Relaxed structures from a DFT study of an O vacancy in amorphous In-Ga-Zn oxide (In:Ga:Zn = 1:3:6)

They can include metastable forms and reference structures, such as a clean host or a free molecule. Learned potentials proposed many of the starting structures, and made any amorphous part.

A periodic cell (Ga21In7O83Zn42), relaxed in r2SCAN:
153
Lattice="12.3828 0 0 0 12.3828 0 0 0 12.3828" pbc="T T T"
O 10.894 3.796 0.247
O 2.825 5.454 0.514
O 4.011 3.046 0.6
O 0.718 7.641 0.691
Ga 5.136 1.646 0.779
Ga 1.123 9.451 0.826
O 11.711 9.978 0.783
Ga 7.741 10.06 0.771
Zn 10.504 8.463 0.935
Zn 11.261 11.856 0.937
O 6.927 2.091 1.034
O 9.972 6.649 1.019
O 2.413 0.164 1.062
Ga 5.454 8.672 1.206
O 9.933 0.82 1.305
Zn 7.416 3.914 1.329
Zn 4.492 6 1.443
Zn 8.023 0.501 1.46
Ga 1.173 1.456 1.581
O 7.248 8.305 1.73
Zn 2.26 4.242 2.024
Zn 8.279 6.447 2.043
Zn 10.929 4.311 2.14
O 6.249 5.254 2.158
O 0.355 5.019 2.335
Ga 0.367 6.83 2.313
O 2.034 9.924 2.292
O 7.823 11.131 2.261
Zn 3.66 11.675 2.338
O 12.349 0.25 2.423
O 4.835 10.163 2.368
O 4.846 0.974 2.487
O 8.964 4.411 2.504
O 4.677 7.604 2.573
O 1.917 2.563 3.002
O 11.399 7.87 3.127
Zn 10.659 0.961 3.249
O 3.589 4.991 3.308
Zn 1.059 11.318 3.319
Zn 3.296 8.788 3.356
Zn 6.464 1.57 3.514
O 1.682 7.352 3.526
Zn 6.348 10.749 3.463
O 8.409 1.577 3.632
Zn 3.645 1.932 3.704
O 10.99 2.911 3.673
Ga 5.389 4.801 3.725
Zn 6.446 7.731 3.688
Ga 9.136 3.249 3.952
O 8.349 7.009 3.963
O 2.643 12.218 4.014
O 5.447 3.076 4.313
Ga 10.105 7.437 4.346
Zn 0.481 3.055 4.359
Zn 2.276 5.793 4.482
Zn 0.527 8.539 4.519
O 6.439 12.316 4.648
O 10.17 12.103 4.667
O 6.552 9.306 4.846
O 0.255 10.38 4.768
O 5.995 6.037 4.987
Zn 8.321 12.34 5.051
O 3.22 9.182 5.27
O 8.319 3.806 5.447
O 10.313 5.959 5.417
O 9.99 8.993 5.404
Ga 10.95 10.651 5.357
O 0.585 1.477 5.529
Ga 2.171 0.567 5.601
O 1.12 4.525 5.58
O 3.763 1.551 5.733
In 8.046 5.834 5.834
Zn 8.118 9.318 6.031
Zn 4.974 9.497 5.969
Zn 5.293 0.299 6.125
Zn 4.997 3.026 6.228
O 2.913 6.349 6.249
O 0.293 7.776 6.344
Zn 4.822 6.313 6.479
In 11.912 5.657 6.718
O 8.409 11.196 6.745
In 2.321 8.24 6.902
O 6.294 1.823 7.149
Zn 7.971 2.943 7.139
Ga 2.385 4.673 7.146
O 7.841 7.615 7.097
Zn 12.26 2.105 7.151
O 11.257 10.495 7.216
O 5.237 11.049 7.171
O 4.322 4.457 7.317
Zn 11.036 8.548 7.251
O 4.891 8.037 7.403
O 2.167 12.281 7.353
Zn 0.622 11.116 7.741
O 7.494 4.882 7.773
O 11.414 3.715 7.851
Zn 9.943 12.065 7.885
O 9.267 1.722 7.959
O 1.78 2.976 8.033
O 10.64 6.823 8.096
Zn 7.023 11.043 8.091
O 1.162 5.651 8.191
O 11.877 0.462 8.29
Ga 6.481 7.957 8.348
O 2.085 9.758 8.334
Zn 3.739 11.203 8.368
Ga 2.501 1.392 8.534
Zn 8.89 5.984 8.711
O 4.17 0.882 8.88
Ga 5.861 1.504 8.946
Zn 5.689 4.678 8.88
Ga 10.147 2.841 9.108
O 7.175 9.424 9.204
In 0.468 4.196 9.497
O 5.994 6.671 9.621
O 9.348 11.306 9.601
O 6.68 12.331 9.615
Zn 11.607 7.233 9.72
O 6.255 3.034 9.8
O 9.448 4.39 9.846
O 11.188 9.045 9.873
O 1.705 0.722 10.091
Ga 12.239 0.787 10.068
In 9.059 9.243 10.179
Zn 2.671 9.277 10.176
O 11.638 2.522 10.283
O 4.22 4.901 10.339
O 4.087 10.73 10.293
O 8.822 7.08 10.431
Ga 8.387 0.129 10.542
O 2.77 7.445 10.601
Zn 7.811 3.484 10.742
Ga 4.414 6.692 10.693
O 8.983 1.848 10.769
O 12.115 5.832 10.838
O 1.622 3.733 11.135
Zn 11.906 10.297 11.067
Ga 5.793 11.334 11.191
Zn 7.126 6.636 11.397
O 11.594 12.153 11.39
O 1.562 10.198 11.541
In 2.822 12.048 11.502
Ga 3.339 4.059 11.671
In 10.006 5.492 11.655
Zn 1.473 6.419 11.746
O 4.803 0.35 11.905
O 7.566 11.831 12.025
O 7.874 4.917 12.062
O 9.199 9.469 12.242
O 6.074 9.787 12.204
Zn 10.141 2.074 12.292
O 5.354 7.088 12.265
Zn 0.333 3.021 12.377

A periodic cell (Ga21In7O83Zn42), relaxed in HSE06:
153
Lattice="12.3828 0 0 0 12.3828 0 0 0 12.3828" pbc="T T T"
O 10.889 3.792 0.241
O 2.836 5.453 0.51
O 4.005 3.04 0.589
O 0.726 7.639 0.696
Ga 5.118 1.643 0.794
Ga 1.117 9.448 0.826
O 11.708 9.973 0.782
Ga 7.726 10.055 0.771
Zn 10.485 8.468 0.921
Zn 11.276 11.864 0.934
O 9.956 6.655 0.994
O 2.402 0.156 1.057
O 6.902 2.083 1.093
Ga 5.453 8.677 1.209
O 9.933 0.818 1.302
Zn 7.415 3.913 1.326
Zn 8.027 0.491 1.44
Zn 4.502 6.009 1.437
Ga 1.178 1.455 1.588
O 7.242 8.312 1.733
Zn 2.271 4.246 2.031
Zn 10.941 4.283 2.137
Zn 8.293 6.434 2.053
O 6.247 5.249 2.161
O 7.815 11.129 2.249
O 0.361 5.018 2.325
Ga 0.372 6.823 2.309
O 2.022 9.922 2.289
Zn 3.648 11.675 2.348
O 12.348 0.254 2.422
O 4.827 10.162 2.364
O 4.829 0.967 2.493
O 8.969 4.403 2.501
O 4.675 7.609 2.565
O 1.92 2.561 3.005
O 11.392 7.838 3.128
Zn 10.65 0.961 3.248
O 3.589 4.997 3.32
Zn 1.053 11.318 3.324
Zn 3.291 8.792 3.351
Zn 6.465 1.579 3.508
O 1.675 7.349 3.526
Zn 6.345 10.75 3.455
O 8.415 1.587 3.653
Zn 3.646 1.929 3.71
O 10.991 2.912 3.678
Ga 5.387 4.805 3.724
Zn 6.449 7.734 3.682
Ga 9.141 3.254 3.956
O 8.354 6.999 3.966
O 2.629 12.211 4.03
O 5.447 3.084 4.312
Zn 0.489 3.054 4.364
Ga 10.104 7.425 4.354
Zn 2.28 5.805 4.494
Zn 0.499 8.526 4.503
O 6.441 12.321 4.636
O 10.168 12.092 4.662
O 6.55 9.307 4.839
O 0.237 10.366 4.754
O 5.997 6.032 4.987
Zn 8.322 12.349 5.054
O 3.234 9.172 5.271
O 8.338 3.821 5.45
O 10.317 5.965 5.436
O 9.992 8.99 5.394
Ga 10.945 10.648 5.354
O 0.598 1.49 5.544
Ga 2.175 0.575 5.611
O 1.121 4.533 5.59
O 3.769 1.544 5.728
In 8.04 5.834 5.835
Zn 8.119 9.315 6.018
Zn 4.984 9.491 5.984
Zn 5.308 0.298 6.12
Zn 4.993 3.021 6.226
O 2.905 6.361 6.266
O 0.298 7.771 6.334
Zn 4.815 6.317 6.472
In 11.915 5.656 6.723
O 8.406 11.192 6.744
In 2.308 8.252 6.878
O 6.296 1.828 7.149
Zn 7.975 2.951 7.137
O 7.851 7.608 7.086
Zn 12.271 2.101 7.171
Ga 2.378 4.678 7.151
Zn 11.037 8.54 7.223
O 11.262 10.494 7.206
O 5.242 11.054 7.174
O 4.31 4.457 7.307
O 4.921 8.031 7.401
O 2.167 12.291 7.36
Zn 0.626 11.117 7.74
O 7.5 4.892 7.769
O 11.424 3.721 7.858
Zn 9.944 12.054 7.894
O 9.278 1.736 7.961
O 1.783 2.976 8.044
O 10.65 6.825 8.089
Zn 7.028 11.036 8.102
O 1.153 5.643 8.191
O 11.884 0.456 8.304
Ga 6.5 7.941 8.344
O 2.086 9.746 8.32
Zn 3.748 11.22 8.373
Ga 2.498 1.395 8.547
Zn 8.903 5.981 8.711
O 4.169 0.897 8.874
Ga 5.86 1.505 8.94
Zn 5.677 4.676 8.878
Ga 10.161 2.848 9.103
O 7.199 9.405 9.193
In 0.464 4.207 9.499
O 5.996 6.67 9.62
O 9.327 11.305 9.602
O 6.669 12.334 9.619
Zn 11.583 7.236 9.721
O 6.26 3.034 9.784
O 9.458 4.386 9.848
O 11.17 9.048 9.896
O 1.711 0.722 10.102
Ga 12.247 0.793 10.074
In 9.057 9.243 10.186
Zn 2.668 9.282 10.168
O 11.644 2.523 10.275
O 4.077 10.745 10.299
O 4.231 4.905 10.352
O 8.833 7.076 10.429
Ga 8.374 0.13 10.538
O 2.786 7.452 10.603
Zn 7.819 3.481 10.72
Ga 4.422 6.693 10.699
O 8.976 1.84 10.775
O 12.107 5.836 10.836
O 1.625 3.754 11.121
Zn 11.907 10.297 11.08
Ga 5.782 11.347 11.205
Zn 7.132 6.622 11.387
O 11.596 12.156 11.386
O 1.563 10.194 11.545
In 2.816 12.046 11.509
Ga 3.338 4.061 11.669
In 10.004 5.48 11.657
Zn 1.482 6.426 11.743
O 4.789 0.352 11.915
O 7.552 11.838 12.019
O 7.877 4.902 12.054
O 9.179 9.475 12.237
O 6.063 9.797 12.208
Zn 10.144 2.067 12.285
O 5.362 7.096 12.261
Zn 0.341 3.038 12.366

A periodic cell (Ga21In7O83Zn42), relaxed in r2SCAN:
153
Lattice="12.3828 0 0 0 12.3828 0 0 0 12.3828" pbc="T T T"
Zn 0.257 3.866 0.174
O 10.671 3.884 0.268
O 0.303 1.976 0.356
O 3.755 2.92 0.593
O 0.728 7.549 0.593
O 2.992 5.497 0.663
O 11.663 9.905 0.684
Ga 7.677 10.13 0.719
Ga 5.05 1.658 0.826
Zn 10.398 8.463 0.835
Ga 1.068 9.366 0.794
Zn 11.288 11.811 0.892
O 9.813 6.693 0.972
O 6.835 2.119 1.117
O 2.438 0.016 1.2
O 9.959 0.782 1.232
Ga 5.417 8.759 1.244
Zn 8.052 0.557 1.288
Zn 7.49 3.917 1.316
Zn 4.672 6.068 1.357
Ga 1.181 1.244 1.747
O 7.203 8.402 1.759
Zn 2.404 4.174 2.015
O 0.334 4.902 1.974
Zn 8.204 6.506 2.058
Zn 10.802 4.249 2.17
O 6.272 5.272 2.154
Ga 0.388 6.722 2.203
O 7.762 11.223 2.181
O 1.891 9.716 2.335
O 4.784 10.179 2.447
O 12.309 0.083 2.502
O 4.752 1.136 2.584
O 8.892 4.405 2.623
O 4.684 7.593 2.589
Zn 3.74 11.782 2.566
O 1.821 2.527 2.967
O 11.427 7.715 3.092
Zn 10.564 0.896 3.181
Zn 3.268 8.744 3.345
Zn 1.08 11.181 3.391
Zn 6.525 1.568 3.454
O 1.681 7.115 3.477
Zn 6.396 10.743 3.455
O 3.62 4.551 3.567
O 8.478 1.545 3.655
Zn 3.709 2.353 3.747
O 10.997 2.877 3.661
Zn 6.439 7.769 3.727
Ga 5.478 4.811 3.751
Ga 9.148 3.213 4.048
O 8.338 7.025 3.972
O 2.639 12.016 4.172
Ga 10.115 7.402 4.337
Zn 0.435 2.935 4.424
O 5.756 3.133 4.394
Zn 0.528 8.382 4.434
Zn 2.275 5.635 4.513
O 10.173 12.034 4.636
O 6.458 12.33 4.605
O 0.254 10.204 4.785
O 6.557 9.34 4.865
O 6 6.081 4.998
Zn 8.34 12.322 5.062
O 3.21 9.088 5.253
Ga 10.979 10.612 5.343
O 10.309 5.907 5.381
O 10.003 8.957 5.404
O 0.654 1.405 5.614
O 3.805 1.673 5.635
O 8.434 3.764 5.587
O 1.1 4.427 5.613
Ga 2.286 0.591 5.655
In 8.059 5.804 5.836
Zn 4.946 9.512 5.937
Zn 8.138 9.319 6.047
Zn 5.314 0.35 6.057
Zn 5.099 3.095 6.237
O 2.906 6.284 6.24
O 0.273 7.701 6.308
Zn 4.813 6.31 6.502
In 11.891 5.608 6.717
O 8.393 11.191 6.741
In 2.27 8.174 6.867
O 7.824 7.61 7.088
O 5.189 11.104 7.125
O 6.217 1.786 7.208
Zn 7.917 2.882 7.235
Ga 2.397 4.624 7.195
Zn 11.077 8.566 7.236
O 11.291 10.546 7.207
Zn 0.091 2.082 7.287
O 4.351 4.471 7.353
O 4.854 8.065 7.387
O 2.378 12.381 7.47
O 11.451 3.68 7.834
O 7.439 4.879 7.763
Zn 0.669 11.228 7.773
Zn 10.004 12.073 7.899
O 9.271 1.663 7.992
O 10.602 6.819 8.035
O 1.89 2.953 8.145
Zn 6.989 11.139 8.071
O 1.166 5.645 8.188
Ga 6.457 7.991 8.309
O 2.045 9.731 8.289
Zn 3.659 11.006 8.256
O 12.021 0.459 8.406
Ga 2.957 1.489 8.681
Zn 8.859 5.979 8.666
Zn 5.729 4.668 8.908
Ga 5.477 1.556 8.96
Ga 10.16 2.815 9.103
O 7.097 9.479 9.164
In 0.425 4.228 9.5
O 9.227 11.363 9.548
O 6.502 0.032 9.576
O 5.991 6.707 9.584
Zn 11.432 7.251 9.72
O 6.262 2.987 9.773
O 9.401 4.376 9.777
O 11.105 9.085 9.785
In 8.982 9.313 10.119
Ga 0.082 0.897 10.172
O 1.94 0.879 10.173
Zn 2.66 9.29 10.16
O 4.025 10.827 10.215
O 11.659 2.561 10.254
Ga 8.299 0.251 10.444
O 4.328 4.918 10.428
O 8.795 7.117 10.37
O 2.79 7.449 10.55
Zn 7.826 3.413 10.732
Ga 4.446 6.739 10.668
O 9.065 1.862 10.815
O 11.937 5.844 10.802
Zn 11.894 10.289 10.976
Ga 5.746 11.405 11.144
O 1.605 4.309 11.22
Zn 7.124 6.667 11.349
O 11.719 12.127 11.341
O 1.564 10.16 11.543
In 9.88 5.506 11.61
Zn 1.497 6.376 11.626
In 2.776 12.014 11.61
Ga 3.377 4.145 11.73
O 4.746 0.387 11.922
O 7.511 11.895 11.933
O 7.774 4.907 12.012
Zn 10.591 1.977 12.206
O 5.391 7.192 12.227
O 9.105 9.506 12.177
O 5.971 9.886 12.222

A periodic cell (Ga21In7O83Zn42), relaxed in HSE06:
153
Lattice="12.3828 0 0 0 12.3828 0 0 0 12.3828" pbc="T T T"
Zn 0.25 3.862 0.158
O 10.669 3.879 0.264
O 0.305 1.976 0.357
O 3.764 2.93 0.583
O 0.733 7.55 0.599
O 3.003 5.498 0.654
O 11.662 9.903 0.69
Ga 7.667 10.13 0.721
Ga 5.041 1.66 0.833
Zn 10.379 8.471 0.823
Ga 1.064 9.364 0.794
O 9.8 6.699 0.947
Zn 11.301 11.822 0.894
O 6.824 2.111 1.141
O 2.432 0.021 1.187
O 9.96 0.784 1.237
Ga 5.42 8.772 1.25
Zn 8.056 0.552 1.281
Zn 7.479 3.913 1.312
Zn 4.681 6.086 1.348
Ga 1.185 1.25 1.745
O 7.2 8.412 1.764
Zn 2.416 4.18 2.015
O 0.342 4.9 1.959
Zn 8.227 6.479 2.071
Zn 10.811 4.224 2.164
O 6.266 5.267 2.159
Ga 0.392 6.713 2.2
O 7.76 11.222 2.175
O 1.889 9.72 2.327
O 4.781 10.189 2.441
O 12.314 0.092 2.499
O 4.742 1.137 2.583
O 8.897 4.399 2.614
O 4.683 7.606 2.578
Zn 3.725 11.789 2.567
O 1.823 2.528 2.965
O 11.418 7.675 3.096
Zn 10.561 0.897 3.186
Zn 3.269 8.756 3.341
Zn 6.394 10.747 3.45
Zn 1.073 11.179 3.391
Zn 6.519 1.574 3.462
O 1.673 7.112 3.476
O 3.614 4.569 3.568
O 8.477 1.556 3.67
Zn 3.71 2.352 3.749
O 10.995 2.883 3.669
Zn 6.448 7.772 3.716
Ga 5.47 4.815 3.752
Ga 9.148 3.22 4.046
O 8.343 7.011 3.975
O 2.625 12.015 4.179
Ga 10.113 7.386 4.348
Zn 0.442 2.937 4.429
O 5.732 3.137 4.392
Zn 0.503 8.368 4.42
Zn 2.279 5.65 4.531
O 10.169 12.023 4.63
O 6.458 12.333 4.603
O 0.234 10.19 4.764
O 6.559 9.339 4.856
O 5.998 6.076 4.996
Zn 8.34 12.327 5.066
O 3.225 9.084 5.254
Ga 10.972 10.607 5.339
O 10.308 5.909 5.406
O 10.006 8.95 5.397
O 0.663 1.42 5.626
O 3.805 1.661 5.634
O 8.425 3.779 5.574
O 1.101 4.438 5.625
Ga 2.285 0.595 5.657
In 8.049 5.804 5.838
Zn 8.138 9.314 6.036
Zn 4.96 9.505 5.952
Zn 5.324 0.346 6.062
Zn 5.083 3.085 6.241
O 2.896 6.3 6.264
O 0.279 7.697 6.3
Zn 4.804 6.317 6.495
In 11.893 5.606 6.725
O 8.39 11.186 6.739
In 2.26 8.192 6.843
O 7.835 7.6 7.078
O 5.193 11.103 7.134
O 6.218 1.792 7.21
Zn 7.925 2.888 7.225
Ga 2.389 4.631 7.204
Zn 11.08 8.557 7.212
O 11.297 10.544 7.197
Zn 0.103 2.083 7.306
O 4.338 4.474 7.343
O 4.886 8.059 7.386
O 2.376 0 7.468
O 11.46 3.687 7.842
O 7.445 4.883 7.759
Zn 0.669 11.232 7.771
Zn 10.001 12.068 7.905
O 9.284 1.678 7.984
O 10.614 6.821 8.032
Zn 6.996 11.126 8.085
O 1.894 2.957 8.156
O 1.155 5.638 8.193
Ga 6.479 7.973 8.307
O 2.055 9.721 8.279
Zn 3.662 11.014 8.262
O 12.026 0.457 8.417
Ga 2.949 1.488 8.684
Zn 8.871 5.972 8.668
Zn 5.72 4.663 8.902
Ga 5.485 1.554 8.959
Ga 10.173 2.818 9.098
O 7.124 9.457 9.155
In 0.418 4.24 9.506
O 9.208 11.359 9.544
O 6.5 0.031 9.584
O 5.995 6.701 9.583
Zn 11.411 7.251 9.724
O 6.254 2.987 9.772
O 9.408 4.369 9.779
O 11.092 9.086 9.814
In 8.985 9.312 10.124
Ga 0.085 0.9 10.179
O 1.94 0.867 10.176
O 11.669 2.564 10.245
Zn 2.657 9.294 10.159
O 4.02 10.835 10.224
Ga 8.294 0.245 10.447
O 4.327 4.923 10.431
O 8.809 7.111 10.369
O 2.808 7.457 10.557
Zn 7.832 3.407 10.715
Ga 4.456 6.738 10.671
O 9.063 1.851 10.809
O 11.927 5.842 10.804
Zn 11.893 10.291 10.997
O 1.605 4.318 11.214
Ga 5.74 11.416 11.157
Zn 7.132 6.653 11.34
O 11.709 12.134 11.338
O 1.565 10.162 11.549
In 9.879 5.494 11.611
Zn 1.513 6.384 11.63
In 2.778 12.014 11.609
Ga 3.373 4.152 11.726
O 4.737 0.39 11.931
O 7.504 11.898 11.932
O 7.78 4.894 12.007
Zn 10.586 1.973 12.204
O 5.403 7.198 12.219
O 9.089 9.513 12.172
O 5.966 9.895 12.226
